Relaxed structures: amorphous SiO2/HfO2 with an oxide layer of 75% Mo and 25% Y

Each slab has the added oxide between SiO2 below and HfO2 above. Learned potentials melted, quenched and relaxed it. DFT then relaxed only its middle, for up to 12 steps.

A slab (Hf24Mo6O117Si24Y2), relaxed in r2SCAN:
173
Lattice="10.5 0 0 0 10.5 0 0 0 31" pbc="T T F"
O 3.003 5.303 5.481
O 2.218 7.992 5.515
O 0.328 6.162 5.715
O 0.389 10.054 5.752
O 3.007 0.001 6.044
O 3.948 2.685 6.035
Si 1.937 6.441 6.019
O 8.006 0.011 6.173
O 9.13 8.247 6.241
Si 4.059 4.326 6.327
O 5.602 4.932 6.262
Si 1.809 9.397 6.277
O 8.254 5.712 6.479
Si 9.46 9.825 6.535
Si 9.542 6.713 6.593
Si 3.913 1.186 6.754
O 5.473 0.71 6.91
Si 6.841 5.403 7.259
Si 6.946 0.243 7.416
O 2.064 6.485 7.645
O 3.537 4.511 7.808
O 1.465 8.93 7.84
O 9.767 10.467 8.025
O 6.519 6.773 8.082
O 10.076 6.903 8.119
O 3.166 1.264 8.199
O 7.048 4.171 8.314
O 6.835 9.361 8.286
O 7.665 1.368 8.367
Si 1.074 7.456 8.48
Si 9.141 1.09 9.042
Si 6.793 7.977 9.141
O 10.055 2.446 9.277
Si 3.469 3.948 9.29
O 2.078 3.154 9.477
O 4.926 3.248 9.593
Si 2.917 0.555 9.689
Si 6.36 4.019 9.814
O 3.442 9.501 9.803
O 1.177 7.351 10.074
O 8.004 7.524 10.129
Si 0.617 3.284 10.168
O 5.706 8.38 10.232
O 8.908 0.232 10.348
O 1.381 0.522 10.291
O 0.208 4.842 10.327
O 3.308 5.196 10.285
O 5.865 5.401 10.61
O 7.449 3.279 10.782
O 3.759 1.315 10.897
Si 4.341 8.746 10.945
Si 0.538 6.244 11.082
Si 4.412 5.776 11.303
O 3.953 7.298 11.534
O 0.737 2.62 11.647
Si 8.315 7.551 11.734
Si 0.963 1.013 11.83
O 9.744 6.812 11.831
Si 8.668 0.083 11.92
O 7.406 1.06 12.229
O 1.655 6.016 12.24
O 4.448 9.714 12.245
Si 7.469 2.684 12.314
O 8.354 9.068 12.257
Si 3.733 0.651 12.403
O 10.132 0.436 12.522
O 4.216 5.035 12.743
O 2.167 0.552 12.8
O 7.326 6.864 12.828
O 6.151 3.354 12.969
O 8.65 2.958 13.373
O 4.417 1.565 13.549
O 2.542 3.398 13.733
Mo 4.486 3.437 13.741
Mo 1.786 5.086 13.836
O 0.176 4.939 14.246
Si 6.947 7.223 14.387
O 6.65 8.852 14.596
O 8.406 0.462 14.898
O 5.709 6.396 14.899
O 2.6 5.923 15.113
Mo 8.678 2.138 15.158
O 4.712 3.93 15.316
O 8.242 7.14 15.439
O 10.339 2.467 15.614
O 7.176 2.89 15.841
O 9.273 4.824 16.293
Mo 6.918 9.346 16.391
Y 4.349 6.501 16.57
O 0.299 7.609 16.631
O 6.251 0.374 16.808
Mo 9.415 6.488 16.78
O 3.095 8.113 16.916
O 4.587 2.182 17.176
O 5.932 8.151 17.164
O 8.705 1.636 17.298
O 8.432 9.315 17.38
O 1.966 2.958 17.522
Y 10.181 3.333 17.769
Hf 6.771 2.428 17.888
O 0.55 5.415 17.979
O 4.041 4.762 18.063
Hf 1.636 8.463 18.081
Mo 3.525 2.982 18.284
O 8.609 6.644 18.326
O 0.6 10.211 18.307
O 8.003 3.872 18.532
Hf 8.979 0.242 18.775
O 7.264 1.181 19.449
O 5.398 2.986 19.449
O 2.902 1.655 19.637
O 10.194 1.791 19.611
O 6.232 5.926 19.606
O 2.959 6.757 19.607
O 0.432 7.572 19.575
O 2.703 9.362 19.678
Hf 1.183 5.638 19.802
Hf 8.047 5.407 19.992
Hf 1.291 0.282 20.184
O 2.645 4.181 20.173
Hf 4.509 5.408 20.285
O 10.164 4.45 20.375
O 9.554 9.825 20.466
Hf 6.417 2.371 21.22
O 7.838 3.855 21.27
Hf 2.815 8.015 21.282
Hf 3.232 2.665 21.444
Hf 9.682 2.736 21.379
O 8.606 6.758 21.448
Hf 10.068 8.147 21.355
O 4.798 3.961 21.673
O 4.42 6.799 21.732
O 1.285 9.395 21.719
O 4.717 1.344 21.806
O 1.216 1.772 21.75
O 1.261 6.692 21.762
O 8.211 1.454 21.856
O 9.97 7.907 23.449
O 2.963 2.659 23.468
O 6.46 2.659 23.465
O 9.962 2.661 23.465
O 2.964 7.906 23.452
O 6.467 7.91 23.451
O 6.465 5.38 23.644
O 9.966 5.379 23.649
O 2.965 0.131 23.656
O 6.464 0.133 23.66
O 9.967 0.133 23.653
O 2.967 5.377 23.651
Hf 1.215 1.248 23.948
Hf 8.216 1.248 23.949
Hf 1.217 6.494 23.932
Hf 4.716 6.496 23.93
Hf 8.216 6.497 23.93
Hf 4.714 1.248 23.952
Hf 2.966 3.912 25.05
Hf 6.465 3.915 25.045
Hf 9.964 3.913 25.047
Hf 2.965 9.155 25.04
Hf 6.466 9.157 25.041
Hf 9.967 9.156 25.037
O 1.211 2.614 25.422
O 4.717 2.617 25.425
O 8.213 2.619 25.421
O 1.215 7.858 25.408
O 4.719 7.863 25.403
O 8.218 7.864 25.403
O 1.216 5.057 25.465
O 4.717 5.061 25.466
O 8.212 5.063 25.464
O 1.215 10.3 25.469
O 4.712 10.304 25.475
O 8.218 10.305 25.47

A slab (Hf24Mo6O117Si24Y2), relaxed in r2SCAN:
173
Lattice="10.5 0 0 0 10.5 0 0 0 30" pbc="T T F"
O 5.545 3.432 5.127
O 0.218 3.483 5.122
O 7.656 1.917 5.196
O 2.867 2.865 5.161
O 0.972 0.906 5.259
O 0.403 8.743 5.316
O 8.999 10.304 5.316
O 10.279 6.094 5.433
O 8.203 4.44 5.532
Si 1.363 2.436 5.649
Si 7.058 3.302 5.744
O 2.228 7.192 5.845
Si 0.024 10.211 5.837
Si 9.795 4.607 5.883
Si 4.264 2.882 6.007
Si 7.805 0.562 6.061
Si 0.621 7.326 6.056
O 6.435 10.212 6.056
O 4.045 9.175 6.306
O 4.459 1.349 6.535
Si 5.028 10.358 6.839
Si 3.308 7.849 6.854
O 4.31 6.599 7.144
O 1.403 2.57 7.271
O 6.815 3.069 7.315
O 4.238 3.925 7.264
O 10.083 4.404 7.494
O 0.079 10.281 7.475
O 8.265 0.832 7.606
O 0.199 7.421 7.64
O 2.075 5.135 7.676
Si 3.682 5.298 7.898
Si 1.043 3.939 8.071
O 2.537 8.238 8.243
O 5.268 10.115 8.418
Si 9.358 0.05 8.527
Si 1.115 7.805 8.914
O 8.762 9.091 8.888
Si 6.725 3.17 8.951
O 6.639 4.736 9.284
O 5.363 2.453 9.545
O 3.933 5.566 9.465
O 1.138 3.755 9.607
O 8.036 2.666 9.798
O 7.55 7.004 9.795
O 9.663 0.767 9.931
O 0.641 6.591 9.97
O 4.625 8.168 10.042
Si 5.3 9.631 9.957
Si 8.06 8.464 10.191
O 0.883 8.893 10.159
Si 7.053 5.661 10.543
Si 4.371 6.67 10.567
O 6.816 9.454 10.571
O 4.505 0.285 10.765
Si 4.444 1.91 10.789
Si 9.111 2.004 10.833
O 2.872 2.382 10.88
Si 1.472 3.227 11.07
Si 0.208 7.709 11.128
O 5.668 6.084 11.327
O 10.486 2.646 11.419
O 9.173 8.197 11.372
O 8.011 4.992 11.622
O 3.166 6.765 11.614
O 1.709 4.506 12.041
O 5.176 2.442 12.15
O 8.282 1.804 12.259
Si 2.056 6.007 12.48
O 0.802 7.059 12.51
O 10.051 0.124 13.358
O 1.522 1.933 13.378
Y 7.651 3.889 13.396
Si 5.14 1.878 13.693
O 4.701 0.371 13.883
O 2.819 5.777 13.932
Mo 8.781 0.958 14.05
O 5.044 7.651 14.149
O 5.836 5.05 14.219
O 6.57 2.254 14.33
O 3.939 2.805 14.433
O 7.628 10.176 14.402
O 9.17 2.865 14.597
Mo 4.498 6.092 14.64
Mo 2.29 2.109 14.863
Y 5.622 9.554 15.3
O 1.016 7.189 15.604
O 2.291 0.531 15.66
O 9.488 0.878 15.925
O 1.258 3.11 15.924
O 9.851 5.086 16.133
O 4.275 6.187 16.383
O 3.838 8.917 16.512
O 5.088 3.621 16.593
O 5.712 0.806 16.707
Hf 9.801 2.963 16.654
Mo 0.032 6.598 16.829
O 9.362 8.086 17.047
O 7.757 2.88 17.14
O 6.268 8.423 17.234
Mo 6.022 2.432 17.323
Hf 9.908 10.221 17.516
Hf 2.891 10.331 17.544
O 1.151 9.527 17.86
Hf 4.472 7.556 17.96
O 3.505 1.635 18.141
O 10.408 1.562 18.215
O 1.171 6.353 18.204
O 8.561 5.932 18.276
O 10.221 4.009 18.511
Hf 7.714 7.786 18.469
O 6.045 6.567 18.804
O 8.526 9.776 18.857
O 3.724 9.158 19.047
O 5.667 2.597 19.141
O 3.627 6.125 19.466
Mo 9.112 4.882 19.719
Hf 3.557 2.211 20.023
O 8.673 2.878 19.994
O 2.066 3.535 20.107
O 1.974 0.783 20.219
Hf 0.296 2.27 20.17
Hf 1.672 5.962 20.228
O 10.064 6.339 20.291
O 7.587 8.027 20.444
O 7.387 4.909 20.477
Hf 5.428 6.039 20.595
O 6.965 0.843 20.729
Hf 6.849 2.798 20.772
O 1.897 7.804 20.772
Hf 2.969 9.506 20.882
Hf 8.152 9.901 20.874
O 9.847 0.627 21.111
O 4.95 4.035 21.096
O 10.339 4.131 21.132
O 4.328 0.671 21.157
O 4.715 7.803 21.205
O 1.005 2.461 22.744
O 6.254 2.46 22.742
O 1.006 5.962 22.745
O 6.256 5.962 22.744
O 1.006 9.461 22.743
O 6.256 9.46 22.744
O 3.727 2.459 22.938
O 8.978 2.458 22.938
O 3.727 5.957 22.939
O 8.978 5.958 22.939
O 3.728 9.456 22.939
O 8.977 9.458 22.939
Hf 4.841 0.708 23.227
Hf 10.091 0.708 23.226
Hf 4.841 4.207 23.227
Hf 10.093 4.207 23.227
Hf 4.842 7.708 23.229
Hf 10.092 7.709 23.228
Hf 2.255 2.457 24.327
Hf 7.505 2.456 24.327
Hf 2.255 5.956 24.33
Hf 7.506 5.956 24.329
Hf 2.256 9.455 24.329
Hf 7.505 9.456 24.328
O 0.96 0.71 24.701
O 3.401 0.706 24.75
O 6.209 0.712 24.7
O 0.959 4.21 24.701
O 6.21 4.21 24.699
O 0.959 7.712 24.703
O 6.209 7.711 24.703
O 8.651 0.706 24.75
O 3.401 4.207 24.753
O 8.651 4.206 24.752
O 3.4 7.704 24.752
O 8.65 7.706 24.751

A slab (Hf24Mo6O117Si24Y2), relaxed in r2SCAN:
173
Lattice="10.5 0 0 0 10.5 0 0 0 30" pbc="T T F"
O 1.528 5.65 5.088
O 10.086 7.745 5.188
O 4.692 8.739 5.229
O 2.846 0.21 5.337
O 2.357 2.89 5.29
O 7.409 8.107 5.276
O 0.362 1.265 5.363
O 3.949 4.829 5.713
O 2.122 8.178 5.708
Si 2.369 4.428 5.843
Si 0.961 7.053 5.77
O 8.904 10.155 5.757
Si 1.901 1.433 5.851
Si 8.849 8.543 5.909
Si 3.306 9.261 5.935
O 8.444 2.309 5.989
O 6.804 4.389 6.002
Si 5.981 8.136 6.039
Si 9.491 1.085 6.209
Si 5.364 5.053 6.483
O 5.612 6.641 6.523
Si 8.04 3.655 6.812
O 9.398 4.539 7.064
O 1.598 4.3 7.299
O 0.579 6.617 7.287
O 6.166 9.104 7.347
O 1.927 1.31 7.484
O 8.875 8.168 7.483
O 3.611 9.394 7.535
O 9.86 1.13 7.796
Si 0.256 5.11 7.802
O 5.057 4.369 7.914
O 7.438 3.297 8.289
Si 4.966 9.235 8.426
Si 0.757 1.27 8.601
Si 6.228 4.164 9.015
Si 8.703 8.11 9.097
O 4.784 7.779 9.219
O 0.535 5.062 9.376
O 6.642 5.694 9.357
O 1.335 0.153 9.572
O 0.373 2.518 9.566
O 7.177 8.225 9.623
O 5.25 10.328 9.6
O 9.408 9.426 9.712
O 9.177 6.779 9.915
Si 6.051 7.082 9.979
O 5.637 3.446 10.3
Si 0.344 3.857 10.432
O 7.542 0.413 10.902
Si 5.951 0.12 11.04
Si 8.926 10.088 11.114
Si 1.249 0.091 11.173
O 9.485 4.393 11.157
Si 9.455 6.031 11.346
O 1.666 9.041 11.389
O 10.211 0.431 11.641
O 1.427 3.724 11.598
O 5.951 6.926 11.565
O 5.26 1.367 11.726
Si 5.33 2.979 11.818
O 2.219 1.185 11.867
O 0.365 6.658 11.858
O 8.589 8.936 12.175
O 5.689 9.456 12.232
O 3.83 3.326 12.31
Si 2.361 2.709 12.423
O 8.366 6.14 12.572
Mo 1.668 7.723 12.724
O 6.403 3.508 12.85
O 2.755 6.46 12.908
Hf 7.229 7.795 12.893
O 3.16 8.982 13.417
Si 4.686 9.298 13.597
O 1.89 2.683 13.984
O 0.532 8.172 14.036
Y 7.658 4.439 14.199
O 5.54 8.102 14.344
O 4.973 0.209 14.399
O 9.798 3.948 14.575
O 7.933 7.941 14.841
O 9.296 10.416 14.977
Mo 0.708 3.18 15.329
O 6.547 5.854 15.347
O 7.176 2.304 15.389
Si 6.568 7.442 15.598
Mo 10.41 9.21 15.612
Mo 5.677 1.34 15.682
O 3.136 6.285 15.83
O 1.382 10.002 15.752
O 0.21 1.78 16.239
O 4.444 2.341 16.232
O 1.503 4.244 16.402
O 0.589 7.352 16.416
O 6.317 0.296 16.959
Y 8.617 1.124 17.011
O 6.232 8.091 17.018
Mo 2.184 6.889 17.077
O 9.675 9.475 17.311
O 9.321 3.402 17.422
O 3.148 8.325 17.588
O 2.235 5.767 18.569
O 7.427 2.34 18.738
O 10.378 5.581 18.735
Hf 6.321 9.168 18.713
O 8.053 10.441 18.928
O 4.52 2.588 19.012
Mo 9.686 3.997 19.007
O 0.919 8.066 19.019
O 4.453 10.22 19.04
O 1.009 0.15 19.122
O 0.997 3.186 19.127
O 4.641 5.091 19.102
O 7.937 4.898 19.203
O 8.006 7.949 19.242
Hf 2.933 3.868 19.319
Hf 2.587 9.302 19.339
Hf 9.712 9.134 19.413
Hf 6.196 3.775 19.494
O 5.563 7.845 19.953
O 9.549 2.539 20.378
Hf 0.994 6.53 20.42
Hf 4.499 1.165 20.531
Hf 7.845 1.26 20.514
Hf 0.925 1.513 20.559
Hf 4.44 6.449 20.586
Hf 8.152 6.428 20.57
O 2.795 7.693 20.593
O 2.756 2.424 20.758
O 9.833 7.67 20.885
O 6.268 10.441 20.928
O 9.679 0.021 20.992
O 6.205 2.515 21.007
O 2.663 5.106 20.973
O 9.782 5.149 21.024
O 6.284 5.337 21.046
O 2.762 10.457 21.042
O 0.985 1.11 22.665
O 4.486 1.109 22.667
O 7.988 1.111 22.666
O 0.988 6.358 22.664
O 4.487 6.359 22.662
O 7.986 6.361 22.664
O 0.991 3.833 22.86
O 4.489 3.832 22.861
O 7.989 3.834 22.86
O 0.993 9.084 22.862
O 4.489 9.082 22.862
O 7.989 9.084 22.861
Hf 2.74 4.947 23.148
Hf 6.239 4.948 23.148
Hf 9.74 4.947 23.147
Hf 9.741 10.197 23.149
Hf 2.742 10.197 23.152
Hf 6.239 10.198 23.151
Hf 0.989 2.361 24.249
Hf 7.99 2.362 24.249
Hf 0.99 7.611 24.248
Hf 4.489 7.61 24.249
Hf 7.988 7.612 24.248
Hf 4.489 2.362 24.251
O 2.737 1.069 24.621
O 6.239 1.069 24.621
O 9.739 1.065 24.621
O 2.741 6.319 24.618
O 6.237 6.318 24.619
O 9.738 6.316 24.619
O 2.74 3.51 24.678
O 6.24 3.51 24.675
O 9.739 3.507 24.672
O 2.74 8.759 24.68
O 6.239 8.759 24.677
O 9.74 8.756 24.672

A slab (Hf24Mo6O117Si24Y2), relaxed in r2SCAN:
173
Lattice="10.5 0 0 0 10.5 0 0 0 31" pbc="T T F"
O 2.196 9.582 5.47
O 3.457 1.497 5.609
O 4.907 9.695 5.629
O 2.229 6.995 5.755
O 3.56 4.339 5.852
O 10.252 8.343 5.986
Si 3.481 10.419 6.04
Si 1.383 8.343 6.189
O 7.583 8.795 6.24
Si 3.714 2.834 6.539
Si 2.72 5.62 6.519
Si 6.082 9.27 6.705
O 9.355 0.16 6.825
O 10.402 2.577 6.75
O 1.267 4.969 6.84
Si 9.071 9.065 6.896
O 5.261 2.635 7.06
O 6.335 0.138 7.52
Si 0.986 3.529 7.514
Si 9.438 1.567 7.606
O 2.467 2.821 7.636
O 5.471 8.047 7.569
O 3.37 10.364 7.681
O 7.912 2.169 7.759
O 3.667 6.087 7.765
O 1.453 8.596 7.795
Si 6.341 1.71 7.876
O 9.073 8.654 8.485
Si 4.519 7.212 8.578
Si 2.511 9.425 8.699
O 0.241 3.894 8.887
O 10.253 1.353 9
O 9.43 6.233 9.226
O 3.45 8.221 9.289
O 5.892 1.638 9.453
O 5.523 6.777 9.766
Si 9.164 7.721 9.81
O 1.746 10.264 9.823
Si 10.407 5.103 9.895
O 6.002 9.47 10.027
Si 0.709 0.943 10.229
O 1.244 5.889 10.435
Si 6.154 0.491 10.577
O 1.623 2.204 10.677
O 7.793 7.755 10.711
Si 6.176 7.986 10.675
O 10.436 8.092 10.784
O 7.668 0.675 11.1
O 9.656 4.413 11.14
O 10.268 0.524 11.479
Si 1.114 7.158 11.47
O 5.076 0.579 11.776
O 2.53 7.904 11.778
O 3.2 3.953 11.978
Si 2.105 2.743 12.122
O 5.302 7.969 12.052
Si 8.848 0.924 12.162
O 8.837 2.459 12.633
Si 9.784 3.759 12.616
Si 3.834 7.772 12.759
O 2.878 1.543 12.913
O 0.816 3.3 12.919
O 0.604 6.595 12.883
Si 4.494 1.325 13.073
O 5.199 2.777 13.169
O 3.788 6.226 13.286
O 8.563 10.451 13.432
Mo 4.276 4.448 13.473
O 9.293 4.884 13.669
O 8.893 7.517 13.933
O 5.983 4.986 13.984
Si 10.022 6.296 14.047
O 3.703 8.767 14.015
O 4.779 0.565 14.476
Mo 9.11 9.193 14.69
O 3.343 3.881 14.771
O 0.236 9.359 15.041
O 7.973 2.998 15.305
Si 4.217 9.694 15.265
Mo 6.903 4.284 15.536
O 0.162 6.327 15.478
O 0.097 1.607 15.819
O 8.18 9.226 16.143
O 7.684 5.639 16.29
O 5.212 8.966 16.296
O 3.145 10.351 16.303
O 5.562 3.659 16.511
Y 3.586 2.148 16.621
O 10.415 3.994 17.196
Mo 0.035 2.216 17.408
O 3.253 4.167 17.464
Hf 0.12 5.992 17.458
O 5.249 6.35 17.454
Y 6.956 7.839 17.634
O 4.925 1.235 17.952
O 1.761 1.817 18.013
O 1.789 6.776 17.953
O 9.061 7.076 18.05
O 9.083 1.572 18.159
Hf 4.165 9.74 18.167
Mo 4.564 4.988 18.321
O 5.845 9.253 18.929
O 5.816 4.062 19.2
O 0.16 5.574 19.628
O 3.249 8.498 19.559
O 3.741 5.758 19.724
O 3.52 0.431 19.777
O 7.2 7.444 19.831
O 0.176 0.382 19.885
O 0.031 2.809 19.895
O 7.97 10.449 19.853
Hf 5.267 1.754 19.974
O 3.547 2.966 19.977
Hf 1.925 6.937 19.971
O 0.246 8.144 19.962
O 7.3 2.366 20.13
Hf 9.091 6.955 20.125
Hf 1.853 1.647 20.242
Mo 8.955 1.363 20.389
Hf 6.848 9.063 21.075
O 5.5 0.158 21.229
Hf 0.123 4.247 21.316
O 8.709 5.313 21.257
Hf 7.013 4.126 21.401
O 1.908 5.414 21.437
Hf 0.273 9.519 21.419
Hf 3.653 9.488 21.368
Hf 3.731 4.392 21.466
O 5.485 5.319 21.629
O 1.948 0.203 21.694
O 8.836 8.285 21.725
O 5.324 2.82 21.82
O 1.766 2.907 21.845
O 8.932 2.878 21.835
O 1.963 8.144 21.815
O 5.219 8.176 21.821
O 9.232 0.453 21.889
O 0.116 4.037 23.495
O 3.615 4.036 23.496
O 7.117 4.038 23.495
O 0.115 9.286 23.477
O 3.612 9.284 23.477
O 7.114 9.285 23.479
O 0.117 1.514 23.686
O 3.62 1.512 23.685
O 7.119 1.514 23.687
O 0.116 6.759 23.678
O 3.617 6.76 23.68
O 7.116 6.759 23.679
Hf 1.869 2.628 23.981
Hf 5.368 2.628 23.982
Hf 8.867 2.63 23.981
Hf 1.867 7.877 23.962
Hf 5.367 7.876 23.961
Hf 8.867 7.875 23.962
Hf 0.118 0.039 25.065
Hf 3.618 0.038 25.065
Hf 7.119 0.039 25.066
Hf 0.116 5.295 25.075
Hf 3.616 5.296 25.076
Hf 7.116 5.296 25.076
O 5.366 4.004 25.45
O 8.87 9.249 25.43
O 1.868 9.251 25.43
O 5.365 9.251 25.428
O 1.868 1.189 25.501
O 5.37 1.189 25.504
O 8.868 1.188 25.503
O 1.865 4.004 25.45
O 8.865 4.004 25.451
O 1.865 6.445 25.495
O 5.366 6.446 25.497
O 8.866 6.445 25.497

A slab (Hf24Mo6O117Si24Y2), relaxed in r2SCAN:
173
Lattice="10.5 0 0 0 10.5 0 0 0 31" pbc="T T F"
O 2.8 1.732 5.473
O 3.78 4.45 5.566
O 2.109 9.531 5.706
O 5.702 6.305 5.821
O 2.849 6.98 5.898
Si 4.111 5.93 6.217
Si 3.501 2.99 6.255
O 8.087 7.658 6.292
Si 2.239 0.499 6.404
Si 1.842 8.138 6.547
O 0.204 7.961 6.604
O 4.866 2.257 6.745
O 8.111 5.045 6.694
Si 7.133 6.383 6.693
O 0.777 1.049 6.831
O 9.102 10.183 6.809
O 8.94 2.442 7.118
Si 9.228 8.556 7.061
Si 9.775 1.052 7.418
O 2.535 3.349 7.52
O 3.264 0.193 7.685
Si 8.142 3.76 7.719
O 4.159 5.885 7.841
O 6.579 3.515 7.997
O 2.259 8.384 8.116
Si 5.511 2.351 8.22
O 6.653 6.576 8.236
O 4.837 8.443 8.25
Si 3.508 9.333 8.579
Si 5.133 6.892 8.684
O 8.918 8.432 8.652
O 6.283 1.079 8.865
O 9.939 0.973 9.038
Si 2.794 3.078 9.089
O 8.663 4.085 9.23
O 4.367 2.756 9.289
O 0.383 7.077 9.404
O 1.888 1.842 9.566
O 1.304 9.86 9.836
Si 9.415 7.592 9.948
Si 0.709 0.872 10.033
O 2.395 4.34 10.06
O 3.906 9.792 10.127
O 4.759 6.566 10.185
Si 1.125 8.301 10.227
Si 6.667 0.926 10.444
Si 7.98 3.507 10.622
O 7.988 1.863 10.698
O 8.386 6.653 10.728
O 6.419 3.932 10.913
O 2.401 7.742 10.972
O 6.438 9.896 10.968
O 10.208 8.473 11.162
O 5.489 1.58 11.299
Si 3.827 7.056 11.405
O 0.254 1.216 11.518
Si 4.859 9.679 11.495
Si 2.633 4.409 11.698
O 8.841 4.253 11.784
Si 5.385 3.07 11.884
O 3.805 3.32 11.889
Si 8.573 5.834 12.143
O 4.739 8.167 12.1
O 3.354 5.789 12.227
O 1.311 4.226 12.551
O 4.349 10.488 12.814
O 7.232 6.007 13.029
O 9.911 6.236 12.969
Si 0.185 1.131 13.142
O 5.908 3.103 13.397
O 1.813 1.21 13.612
Y 0.264 8.267 13.559
O 10.117 10.225 13.588
O 2.325 9.034 13.702
O 10.054 2.427 13.811
Hf 10.457 4.31 14.047
Mo 3.057 0.066 14.231
O 3.339 3.964 14.501
Si 7.274 5.529 14.611
O 8.639 4.7 14.796
O 4.421 1.461 14.986
Mo 4.791 3.295 14.977
O 5.918 4.881 15.149
O 7.829 1.17 15.45
O 7.477 6.933 15.468
O 10.286 7.669 15.571
O 0.919 4.572 15.828
O 2.754 10.4 15.936
Mo 8.898 7.253 16.606
O 4.691 3.283 16.812
O 3.072 6.867 16.754
O 9.865 2.715 16.912
O 4.823 9.043 16.995
Mo 7.846 1.546 17.094
O 7.331 3.277 17.289
O 2.054 2.433 17.439
Mo 0.75 3.575 17.373
Y 4.093 1.004 17.532
O 8.469 8.592 17.505
O 5.729 6.2 17.629
Mo 4.406 7.473 17.618
O 9.344 5.925 17.727
O 6.328 0.785 17.775
O 9.154 0.648 17.955
Hf 5.81 4.27 18.317
O 0.46 4.134 19.145
O 5.038 2.507 19.237
O 3.945 7.693 19.366
O 4.298 10.446 19.507
O 7.357 4.565 19.605
O 4.25 4.831 19.617
O 0.46 9.578 19.632
Hf 9.291 5.693 19.829
O 7.522 9.832 19.821
Hf 9.43 0.272 19.95
Hf 6.11 0.817 20.041
O 7.859 1.904 20.081
O 8.051 7.063 20.297
O 0.232 6.746 20.528
O 2.455 2.297 20.778
O 10.276 1.764 20.945
Hf 4.132 3.219 21.079
Hf 4.072 6.188 21.09
Hf 3.968 9.156 21.07
Hf 0.842 3.313 21.172
Hf 0.789 8.513 21.234
Hf 7.404 3.446 21.258
Hf 7.335 8.517 21.293
O 2.637 7.529 21.409
O 5.493 7.569 21.366
O 9.306 4.45 21.538
O 5.794 2.143 21.601
O 2.588 4.724 21.717
O 9.317 9.543 21.697
O 2.304 9.987 21.747
O 5.78 10.037 21.701
O 5.674 4.742 21.76
O 0.59 3.467 23.36
O 4.09 3.466 23.356
O 7.59 3.465 23.358
O 0.589 8.717 23.356
O 4.091 8.715 23.357
O 7.59 8.716 23.358
O 0.59 0.744 23.554
O 4.091 0.742 23.553
O 7.591 0.743 23.554
O 0.592 5.995 23.55
O 4.091 5.993 23.555
O 7.592 5.992 23.554
Hf 2.34 4.881 23.842
Hf 5.84 4.881 23.842
Hf 9.341 4.88 23.841
Hf 2.339 10.131 23.839
Hf 5.841 10.13 23.841
Hf 9.339 10.131 23.841
Hf 0.591 2.216 24.942
Hf 4.091 2.216 24.94
Hf 7.59 2.218 24.942
Hf 0.591 7.465 24.94
Hf 4.091 7.466 24.941
Hf 7.592 7.465 24.941
O 2.344 3.511 25.314
O 5.837 3.511 25.315
O 9.337 3.512 25.316
O 2.339 8.761 25.312
O 5.84 8.76 25.314
O 9.339 8.761 25.314
O 2.34 1.07 25.364
O 5.84 1.07 25.366
O 9.341 1.072 25.366
O 2.339 6.32 25.366
O 5.841 6.32 25.366
O 9.343 6.32 25.366
